Relaxed structures from a DFT study of interstitial H near the interface of pseudomorphic Si0.75Ge0.25 on Si(001)

They can include metastable forms and reference structures, such as a clean host or a free molecule. Learned potentials proposed many of the starting structures, and made any amorphous part.

A periodic cell (Ge30HSi210, charge -1), relaxed in HSE06:
241
Lattice="12.174 0 0 0 12.174 0 0 0 32.9198" pbc="T T T"
Si 7.914 0.599 0.685
Si 11.564 1.856 0.69
Si 3.037 3.031 0.709
Si 6.679 4.288 0.688
Ge 10.343 5.475 0.714
Si 1.829 6.683 0.706
Si 5.469 7.926 0.704
Ge 9.12 9.136 0.712
Ge 0.63 10.308 0.688
Si 4.27 11.565 0.712
Ge 0.013 0.027 2.086
Si 3.661 1.214 2.078
Ge 7.31 2.444 2.083
Si 10.969 3.632 2.106
Si 2.406 4.85 2.058
Si 6.106 6.11 2.053
Si 9.75 7.31 2.12
Si 1.23 8.476 2.106
Si 4.856 9.738 2.085
Si 8.47 10.98 2.087
Ge 4.248 5.495 3.438
Si 7.91 6.71 3.437
Si 1.868 0.608 3.466
Si 5.469 1.794 3.463
Si 9.165 3.028 3.479
Si 0.603 4.275 3.459
Si 11.581 7.893 3.476
Si 3.039 9.132 3.463
Si 6.669 10.352 3.46
Ge 10.306 11.569 3.498
Si 6.088 0 4.841
Si 3.61 7.318 4.842
Si 7.293 8.516 4.79
Si 10.976 9.708 4.83
Si 2.468 10.97 4.822
Si 9.719 1.243 4.899
Ge 1.214 2.433 4.868
Ge 4.869 3.624 4.881
Ge 8.533 4.878 4.857
Si 0.004 6.077 4.856
Si 7.886 0.637 6.227
Si 1.82 6.681 6.224
Ge 5.479 7.881 6.209
Ge 9.135 9.081 6.202
Ge 0.624 10.364 6.228
Si 4.261 11.607 6.2
Si 11.539 1.823 6.269
Si 3.03 3.048 6.291
Si 6.708 4.25 6.269
Si 10.385 5.464 6.255
Si 0.003 0.028 7.645
Si 3.655 1.215 7.616
Si 7.303 2.435 7.625
Si 10.965 3.646 7.636
Si 2.427 4.88 7.626
Si 6.08 6.049 7.631
Si 9.72 7.249 7.618
Si 1.215 8.494 7.59
Ge 4.881 9.782 7.609
Ge 8.535 10.971 7.623
Si 1.837 0.627 8.994
Si 5.472 1.839 8.976
Si 9.135 3.024 8.99
Si 0.614 4.267 9.005
Si 4.255 5.451 8.991
Si 7.904 6.658 8.975
Ge 11.552 7.915 9.003
Ge 3.013 9.124 9.019
Si 6.711 10.336 9.02
Si 10.379 11.578 9.024
Si 8.491 4.842 10.328
Ge 6.121 0.019 10.383
Si 9.727 1.208 10.37
Si 1.259 2.454 10.362
Si 4.859 3.636 10.357
Si 0.021 6.077 10.389
Ge 3.703 7.268 10.446
Ge 7.281 8.48 10.411
Si 10.952 9.765 10.412
Si 2.381 10.981 10.377
Ge 11.589 1.798 11.743
Si 6.694 4.225 11.691
Ge 10.309 5.51 11.739
Si 7.951 0.63 11.8
Si 3.049 3.058 11.763
Si 1.812 6.678 11.784
Si 9.132 9.162 11.769
Si 0.608 10.342 11.771
Ge 4.227 11.558 11.773
Si 5.552 7.725 11.902
Si 3.609 1.233 13.146
Si 7.309 2.47 13.122
Si 2.424 4.872 13.149
Si 9.71 7.359 13.141
Si 1.253 8.528 13.125
Ge 10.944 3.654 13.182
Ge 4.902 9.665 13.165
Si 8.529 10.967 13.15
Si 0.008 12.134 13.164
Si 6.186 5.794 13.364
H 6.631 4.484 14.334
Si 1.822 0.582 14.518
Ge 5.467 1.844 14.521
Si 9.072 3.087 14.534
Si 0.635 4.26 14.524
Ge 11.568 7.953 14.51
Si 3.029 9.122 14.549
Si 6.725 10.371 14.547
Si 10.348 11.559 14.517
Si 4.195 5.493 14.557
Si 7.95 6.758 14.559
Ge 9.713 1.233 15.903
Ge 1.229 2.425 15.924
Si 4.866 3.7 15.909
Si 8.504 4.907 15.897
Ge 0.015 6.076 15.936
Si 3.634 7.317 15.917
Si 7.321 8.559 15.914
Si 10.945 9.778 15.925
Si 2.43 10.952 15.899
Si 6.075 12.164 15.915
Si 7.872 0.606 17.299
Si 11.551 1.835 17.314
Si 3.084 3.055 17.303
Si 6.691 4.29 17.265
Si 10.316 5.464 17.297
Si 1.854 6.712 17.32
Si 5.483 7.925 17.259
Si 9.133 9.148 17.291
Si 0.606 10.365 17.276
Si 4.25 11.562 17.271
Si 3.654 1.215 18.647
Si 7.291 2.458 18.636
Si 6.086 6.103 18.638
Si 9.74 7.311 18.643
Si 4.864 9.74 18.634
Si 12.17 0.005 18.654
Si 10.951 3.662 18.665
Si 2.442 4.87 18.661
Si 1.213 8.541 18.651
Si 8.514 10.966 18.656
Si 1.826 0.615 20.008
Si 5.478 1.832 20.006
Si 9.119 3.047 20.008
Si 0.609 4.27 20.014
Si 4.267 5.49 20.01
Si 7.909 6.71 20.002
Si 11.561 7.923 20.007
Si 3.043 9.142 20.007
Si 6.686 10.35 20.006
Si 10.342 11.573 20.012
Si 6.086 0.006 21.366
Si 9.734 1.225 21.371
Si 1.217 2.441 21.369
Si 4.869 3.659 21.367
Si 8.516 4.879 21.363
Si 12.172 6.098 21.369
Si 3.649 7.314 21.367
Si 7.299 8.528 21.369
Si 10.95 9.746 21.37
Si 2.434 10.965 21.37
Si 7.911 0.61 22.729
Si 11.563 1.834 22.727
Si 3.043 3.052 22.727
Si 6.695 4.266 22.727
Si 10.343 5.485 22.724
Si 1.823 6.705 22.728
Si 5.474 7.92 22.729
Si 9.125 9.137 22.73
Si 0.605 10.355 22.728
Si 4.26 11.574 22.728
Si 12.171 0.007 24.088
Si 3.65 1.226 24.088
Si 7.303 2.439 24.087
Si 10.954 3.66 24.087
Si 2.432 4.877 24.087
Si 6.084 6.092 24.087
Si 9.735 7.309 24.087
Si 1.213 8.529 24.089
Si 4.868 9.747 24.087
Si 8.519 10.962 24.092
Si 1.823 0.617 25.447
Si 5.477 1.831 25.447
Si 9.129 3.046 25.447
Si 0.606 4.268 25.447
Si 4.258 5.483 25.446
Si 7.911 6.698 25.448
Si 11.561 7.918 25.448
Si 3.041 9.138 25.446
Si 6.692 10.351 25.45
Si 10.346 11.571 25.451
Si 6.083 0.004 26.808
Si 9.738 1.223 26.812
Si 1.215 2.443 26.809
Si 4.867 3.656 26.806
Si 8.517 4.87 26.808
Si 12.17 6.092 26.81
Si 3.649 7.31 26.803
Si 7.304 8.524 26.807
Si 10.955 9.744 26.809
Si 2.433 10.965 26.806
Si 7.908 0.612 28.168
Si 11.565 1.833 28.171
Si 3.044 3.049 28.168
Si 6.69 4.26 28.169
Si 10.343 5.477 28.168
Si 1.826 6.702 28.166
Si 5.477 7.913 28.162
Si 9.128 9.135 28.169
Si 0.609 10.353 28.166
Si 4.257 11.571 28.169
Si 0.004 0.005 29.526
Si 3.651 1.224 29.532
Si 7.297 2.434 29.532
Si 10.954 3.656 29.537
Si 2.436 4.877 29.526
Si 6.077 6.086 29.525
Si 9.732 7.303 29.523
Si 1.22 8.528 29.527
Si 4.871 9.738 29.52
Si 8.519 10.962 29.53
Si 1.827 0.611 30.892
Si 5.473 1.829 30.9
Si 9.123 3.041 30.89
Si 0.615 4.267 30.889
Si 4.255 5.482 30.896
Si 7.901 6.698 30.881
Si 11.563 7.909 30.874
Si 3.053 9.127 30.886
Si 6.69 10.351 30.885
Si 10.351 11.575 30.883
Si 8.493 4.868 32.236
Si 0.018 6.099 32.243
Si 7.273 8.516 32.239
Si 10.952 9.736 32.217
Si 2.474 10.962 32.237
Si 9.742 1.22 32.257
Si 1.219 2.439 32.252
Si 4.855 3.655 32.262
Si 3.649 7.306 32.264
Si 6.086 12.172 32.256

A periodic cell (Ge30HSi210, net moment 1 μB), relaxed in HSE06:
241
Lattice="12.174 0 0 0 12.174 0 0 0 32.9198" pbc="T T T"
Si 7.908 0.591 0.682
Si 11.558 1.846 0.688
Si 3.032 3.022 0.708
Si 6.674 4.279 0.686
Ge 10.337 5.465 0.711
Si 1.824 6.672 0.704
Si 5.464 7.917 0.703
Ge 9.115 9.126 0.711
Ge 0.625 10.297 0.687
Si 4.264 11.556 0.713
Ge 0.004 0.015 2.082
Si 3.652 1.205 2.076
Ge 7.302 2.434 2.079
Si 10.961 3.622 2.102
Si 2.397 4.838 2.056
Si 6.098 6.1 2.051
Si 9.742 7.299 2.116
Si 1.221 8.464 2.102
Si 4.848 9.728 2.083
Si 8.459 10.971 2.081
Ge 4.24 5.486 3.434
Si 7.902 6.7 3.433
Si 1.856 0.599 3.461
Si 5.46 1.785 3.457
Si 9.156 3.019 3.474
Si 0.593 4.264 3.454
Si 11.571 7.882 3.471
Si 3.028 9.12 3.456
Si 6.659 10.343 3.456
Ge 10.292 11.562 3.488
Si 12.166 6.065 4.85
Si 3.597 7.308 4.836
Si 7.282 8.506 4.784
Si 10.955 9.699 4.815
Si 2.452 10.956 4.811
Si 6.077 12.165 4.834
Si 9.709 1.234 4.892
Ge 1.196 2.422 4.864
Ge 4.857 3.614 4.874
Ge 8.522 4.868 4.85
Si 7.876 0.63 6.219
Si 10.373 5.453 6.249
Si 1.806 6.67 6.217
Ge 5.466 7.871 6.2
Ge 9.122 9.067 6.197
Ge 0.597 10.362 6.206
Si 4.245 11.595 6.183
Si 11.522 1.815 6.27
Si 3.015 3.036 6.279
Si 6.697 4.239 6.26
Si 12.159 0.016 7.641
Si 3.633 1.196 7.596
Si 7.29 2.425 7.616
Si 10.945 3.64 7.638
Si 2.411 4.865 7.615
Si 6.064 6.037 7.618
Si 9.708 7.235 7.615
Si 1.176 8.491 7.559
Ge 4.868 9.775 7.593
Ge 8.528 10.964 7.61
Si 5.451 1.815 8.946
Si 1.82 0.618 8.984
Si 9.113 3.018 8.995
Si 0.6 4.257 9.001
Si 4.244 5.428 8.976
Si 7.888 6.633 8.966
Ge 11.538 7.905 9.001
Ge 2.966 9.146 8.967
Si 6.7 10.342 9
Si 10.364 11.564 9.025
Si 4.827 3.595 10.338
Si 8.471 4.835 10.348
Ge 6.109 0.015 10.376
Si 9.72 1.202 10.368
Si 1.239 2.44 10.355
Si 0.008 6.066 10.386
Ge 3.609 7.268 10.365
Ge 7.313 8.486 10.373
Si 10.944 9.753 10.415
Si 2.364 10.978 10.37
Ge 11.58 1.783 11.746
Si 6.652 4.172 11.681
Ge 10.302 5.494 11.742
Si 5.438 7.897 11.732
Si 7.944 0.62 11.791
Si 3.028 3.035 11.755
Si 1.795 6.662 11.792
Si 9.128 9.158 11.787
Si 0.603 10.333 11.772
Ge 4.213 11.564 11.763
Si 5.753 5.931 12.896
Si 3.6 1.227 13.147
Si 7.306 2.442 13.135
Si 2.398 4.836 13.143
Si 9.772 7.359 13.144
Si 1.272 8.526 13.122
Ge 10.933 3.641 13.181
Ge 4.891 9.705 13.194
Si 8.537 10.972 13.162
Si 0.01 12.124 13.168
H 6.995 6.341 13.865
Si 1.826 0.562 14.526
Ge 5.464 1.816 14.531
Si 9.078 3.067 14.544
Si 0.617 4.237 14.531
Si 4.181 5.439 14.539
Ge 11.606 7.958 14.529
Si 10.359 11.554 14.53
Si 3.037 9.104 14.56
Si 6.748 10.358 14.558
Si 8.24 6.813 14.798
Ge 9.721 1.22 15.922
Ge 1.235 2.408 15.928
Si 4.882 3.672 15.928
Ge 0.033 6.064 15.942
Si 3.671 7.292 15.911
Si 10.958 9.776 15.94
Si 2.441 10.936 15.912
Si 6.092 12.147 15.935
Si 8.574 4.849 15.988
Si 7.343 8.587 15.985
Si 7.886 0.593 17.319
Si 11.566 1.823 17.331
Si 3.086 3.047 17.309
Si 6.702 4.276 17.293
Si 10.373 5.451 17.35
Si 1.882 6.694 17.319
Si 5.493 7.909 17.28
Si 9.163 9.161 17.333
Si 0.62 10.356 17.291
Si 4.26 11.548 17.282
Si 4.877 9.731 18.65
Si 3.673 1.207 18.653
Si 7.308 2.441 18.656
Si 10.984 3.638 18.704
Si 2.461 4.862 18.673
Si 6.101 6.095 18.659
Si 9.755 7.305 18.667
Si 1.234 8.525 18.653
Si 8.536 10.97 18.695
Si 0.011 12.169 18.67
Si 1.843 0.609 20.018
Si 5.49 1.822 20.021
Si 9.135 3.037 20.029
Si 0.639 4.255 20.041
Si 4.282 5.478 20.027
Si 7.926 6.699 20.023
Si 11.584 7.91 20.02
Si 3.055 9.131 20.018
Si 6.7 10.34 20.023
Si 10.365 11.572 20.041
Si 9.751 1.219 21.394
Si 1.239 2.427 21.391
Si 4.883 3.647 21.383
Si 8.53 4.868 21.38
Si 0.015 6.086 21.384
Si 3.662 7.304 21.38
Si 7.311 8.518 21.385
Si 10.968 9.733 21.383
Si 2.448 10.956 21.379
Si 6.097 12.169 21.38
Si 7.922 0.6 22.742
Si 11.579 1.828 22.745
Si 3.06 3.04 22.746
Si 6.707 4.255 22.742
Si 10.358 5.475 22.737
Si 1.838 6.695 22.742
Si 5.485 7.909 22.742
Si 9.14 9.125 22.74
Si 0.62 10.346 22.738
Si 4.271 11.564 22.74
Si 3.662 1.213 24.102
Si 7.313 2.427 24.099
Si 10.966 3.652 24.102
Si 2.442 4.867 24.1
Si 6.093 6.081 24.099
Si 9.746 7.298 24.098
Si 1.225 8.52 24.1
Si 4.876 9.736 24.098
Si 8.53 10.95 24.102
Si 0.007 12.171 24.1
Si 1.832 0.607 25.458
Si 5.487 1.819 25.459
Si 9.138 3.036 25.457
Si 0.616 4.261 25.46
Si 4.267 5.473 25.457
Si 7.92 6.688 25.456
Si 11.571 7.909 25.457
Si 3.05 9.129 25.456
Si 6.701 10.341 25.458
Si 10.355 11.561 25.459
Si 9.743 1.212 26.82
Si 1.221 2.433 26.817
Si 4.873 3.645 26.814
Si 8.523 4.859 26.816
Si 0.003 6.084 26.819
Si 3.655 7.3 26.812
Si 7.309 8.513 26.814
Si 10.96 9.733 26.817
Si 2.439 10.954 26.815
Si 6.09 12.166 26.817
Si 7.913 0.601 28.174
Si 11.569 1.823 28.177
Si 3.048 3.039 28.174
Si 6.695 4.25 28.175
Si 10.347 5.468 28.173
Si 1.83 6.693 28.173
Si 5.481 7.903 28.168
Si 9.133 9.125 28.174
Si 0.614 10.343 28.172
Si 4.261 11.56 28.176
Si 3.652 1.214 29.536
Si 7.298 2.423 29.535
Si 10.955 3.646 29.54
Si 2.437 4.866 29.53
Si 6.078 6.076 29.53
Si 9.732 7.293 29.527
Si 1.221 8.518 29.532
Si 4.872 9.727 29.524
Si 8.521 10.951 29.534
Si 0.005 12.168 29.53
Si 1.827 0.602 30.894
Si 5.472 1.82 30.902
Si 9.122 3.031 30.892
Si 0.615 4.256 30.89
Si 4.254 5.472 30.899
Si 7.9 6.688 30.883
Si 11.562 7.899 30.876
Si 3.053 9.117 30.889
Si 6.689 10.342 30.888
Si 10.35 11.566 30.885
Si 8.489 4.857 32.235
Si 0.015 6.088 32.242
Si 7.269 8.506 32.24
Si 10.949 9.726 32.217
Si 2.471 10.951 32.238
Si 9.738 1.209 32.257
Si 1.216 2.429 32.253
Si 4.852 3.645 32.263
Si 3.645 7.295 32.266
Si 6.08 12.162 32.256

A periodic cell (Ge30HSi210, net moment 1 μB), relaxed in HSE06:
241
Lattice="12.174 0 0 0 12.174 0 0 0 32.9198" pbc="T T T"
Si 7.916 0.596 0.684
Si 11.565 1.853 0.689
Si 3.038 3.028 0.708
Si 6.68 4.285 0.686
Ge 10.344 5.472 0.713
Si 1.83 6.681 0.705
Si 5.47 7.924 0.703
Ge 9.121 9.133 0.711
Ge 0.631 10.305 0.687
Si 4.271 11.563 0.711
Ge 0.015 0.023 2.084
Si 3.662 1.212 2.077
Ge 7.311 2.441 2.081
Si 10.97 3.628 2.105
Si 2.407 4.846 2.056
Si 6.107 6.107 2.051
Si 9.752 7.307 2.118
Si 1.232 8.474 2.105
Si 4.857 9.736 2.083
Si 8.472 10.977 2.086
Ge 4.25 5.492 3.434
Si 7.912 6.706 3.434
Si 1.868 0.605 3.464
Si 5.47 1.791 3.46
Si 9.165 3.023 3.478
Si 0.605 4.272 3.456
Si 11.583 7.89 3.473
Si 3.041 9.131 3.461
Si 6.67 10.349 3.458
Ge 10.309 11.565 3.496
Si 3.611 7.315 4.837
Si 7.296 8.513 4.785
Si 10.98 9.705 4.827
Si 2.47 10.967 4.82
Si 6.09 12.171 4.838
Si 9.721 1.238 4.897
Ge 1.213 2.43 4.865
Ge 4.87 3.62 4.876
Ge 8.535 4.874 4.852
Si 0.005 6.074 4.852
Si 7.887 0.632 6.225
Si 1.822 6.677 6.22
Ge 5.481 7.877 6.201
Ge 9.137 9.077 6.196
Ge 0.628 10.362 6.226
Si 4.263 11.607 6.198
Si 11.539 1.819 6.268
Si 3.031 3.043 6.285
Si 6.709 4.245 6.263
Si 10.387 5.459 6.25
Si 0.005 0.024 7.643
Si 3.656 1.213 7.616
Si 7.305 2.432 7.62
Si 10.964 3.643 7.635
Si 2.425 4.874 7.619
Si 6.081 6.045 7.623
Si 9.726 7.247 7.611
Si 1.216 8.488 7.587
Ge 4.885 9.777 7.601
Ge 8.54 10.965 7.62
Si 1.837 0.624 8.992
Si 5.476 1.837 8.973
Si 9.133 3.019 8.987
Si 0.614 4.263 9.002
Si 4.257 5.437 8.979
Si 7.909 6.646 8.963
Ge 11.554 7.913 9.001
Ge 3.015 9.133 9.012
Si 6.709 10.34 9.012
Si 10.381 11.574 9.022
Si 8.499 4.842 10.328
Ge 6.122 0.017 10.382
Si 9.733 1.207 10.368
Si 1.256 2.45 10.36
Si 4.852 3.631 10.358
Si 0.022 6.073 10.383
Ge 3.671 7.246 10.427
Ge 7.319 8.48 10.392
Si 10.958 9.764 10.409
Si 2.379 10.979 10.379
Ge 11.591 1.795 11.746
Si 6.694 4.227 11.685
Ge 10.316 5.506 11.738
Si 7.958 0.619 11.791
Si 3.046 3.048 11.761
Si 1.8 6.67 11.793
Si 5.516 7.827 11.827
Si 9.145 9.164 11.777
Si 0.608 10.341 11.774
Ge 4.227 11.562 11.767
Si 7.318 2.458 13.104
Si 2.423 4.86 13.146
Si 9.715 7.352 13.137
Si 1.245 8.526 13.128
Si 3.611 1.232 13.152
Ge 10.949 3.655 13.18
Ge 4.891 9.688 13.199
Si 8.534 10.968 13.156
Si 0.01 12.134 13.166
Si 6.144 5.908 13.283
H 6.578 4.633 14.196
Si 1.823 0.579 14.523
Ge 5.471 1.856 14.521
Si 9.073 3.094 14.532
Si 0.635 4.259 14.531
Ge 11.562 7.955 14.52
Si 10.351 11.565 14.522
Si 4.191 5.492 14.56
Si 7.95 6.76 14.56
Si 3.014 9.117 14.561
Si 6.733 10.378 14.559
Si 6.078 0.001 15.922
Ge 9.706 1.238 15.907
Ge 1.226 2.421 15.927
Si 4.847 3.698 15.929
Si 8.518 4.916 15.913
Ge 0.016 6.077 15.94
Si 3.638 7.318 15.928
Si 7.316 8.56 15.925
Si 10.944 9.783 15.931
Si 2.427 10.953 15.908
Si 7.873 0.606 17.307
Si 11.548 1.835 17.317
Si 3.07 3.051 17.316
Si 6.69 4.294 17.268
Si 10.327 5.467 17.31
Si 1.854 6.709 17.326
Si 5.481 7.927 17.271
Si 9.134 9.146 17.295
Si 0.605 10.365 17.283
Si 4.25 11.565 17.273
Si 7.291 2.458 18.638
Si 6.085 6.105 18.646
Si 4.865 9.745 18.64
Si 12.168 0.006 18.658
Si 3.655 1.213 18.655
Si 10.95 3.658 18.673
Si 2.441 4.872 18.671
Si 9.739 7.313 18.651
Si 1.215 8.54 18.655
Si 8.512 10.963 18.661
Si 1.824 0.615 20.013
Si 5.478 1.835 20.011
Si 9.116 3.048 20.014
Si 0.608 4.27 20.021
Si 4.267 5.49 20.018
Si 7.909 6.709 20.01
Si 11.563 7.922 20.012
Si 3.043 9.144 20.011
Si 6.686 10.351 20.012
Si 10.342 11.571 20.016
Si 6.087 0.008 21.37
Si 9.732 1.224 21.374
Si 1.216 2.441 21.375
Si 4.869 3.659 21.374
Si 8.515 4.879 21.37
Si 12.172 6.097 21.375
Si 3.65 7.315 21.372
Si 7.298 8.529 21.375
Si 10.951 9.745 21.375
Si 2.433 10.966 21.374
Si 7.91 0.61 22.734
Si 11.561 1.832 22.731
Si 3.042 3.051 22.732
Si 6.695 4.266 22.733
Si 10.344 5.484 22.73
Si 1.824 6.705 22.733
Si 5.474 7.919 22.734
Si 9.126 9.135 22.734
Si 0.605 10.354 22.732
Si 4.26 11.575 22.731
Si 12.17 0.006 24.091
Si 3.65 1.225 24.092
Si 7.303 2.438 24.091
Si 10.954 3.658 24.091
Si 2.432 4.877 24.091
Si 6.084 6.091 24.092
Si 9.736 7.308 24.091
Si 1.214 8.529 24.093
Si 4.868 9.747 24.09
Si 8.52 10.96 24.096
Si 1.823 0.616 25.45
Si 5.477 1.829 25.45
Si 4.258 5.482 25.45
Si 3.042 9.138 25.449
Si 9.129 3.045 25.451
Si 0.606 4.267 25.45
Si 7.912 6.697 25.451
Si 11.562 7.917 25.451
Si 6.692 10.351 25.453
Si 10.347 11.57 25.454
Si 6.083 0.003 26.811
Si 9.738 1.222 26.815
Si 1.216 2.442 26.811
Si 4.868 3.655 26.808
Si 8.518 4.869 26.811
Si 12.171 6.091 26.812
Si 3.65 7.309 26.806
Si 7.304 8.523 26.81
Si 10.955 9.742 26.812
Si 2.433 10.964 26.808
Si 7.908 0.61 28.17
Si 11.566 1.832 28.173
Si 3.044 3.047 28.169
Si 6.691 4.259 28.171
Si 10.344 5.475 28.169
Si 1.826 6.701 28.167
Si 5.477 7.911 28.164
Si 9.129 9.134 28.171
Si 0.61 10.351 28.168
Si 4.257 11.569 28.171
Si 0.004 0.003 29.527
Si 3.651 1.223 29.533
Si 7.298 2.432 29.533
Si 10.955 3.655 29.538
Si 2.436 4.875 29.526
Si 6.078 6.085 29.527
Si 9.732 7.301 29.524
Si 1.221 8.526 29.528
Si 4.872 9.736 29.521
Si 8.52 10.961 29.531
Si 1.828 0.609 30.892
Si 5.474 1.827 30.901
Si 9.124 3.039 30.891
Si 0.616 4.265 30.889
Si 4.256 5.479 30.897
Si 7.902 6.696 30.881
Si 11.563 7.907 30.875
Si 3.054 9.125 30.886
Si 6.69 10.349 30.886
Si 10.351 11.573 30.883
Si 8.494 4.865 32.235
Si 0.019 6.096 32.242
Si 7.274 8.514 32.239
Si 10.953 9.734 32.216
Si 2.475 10.96 32.236
Si 9.743 1.217 32.257
Si 1.22 2.437 32.252
Si 4.856 3.653 32.262
Si 3.65 7.304 32.264
Si 6.087 12.17 32.256
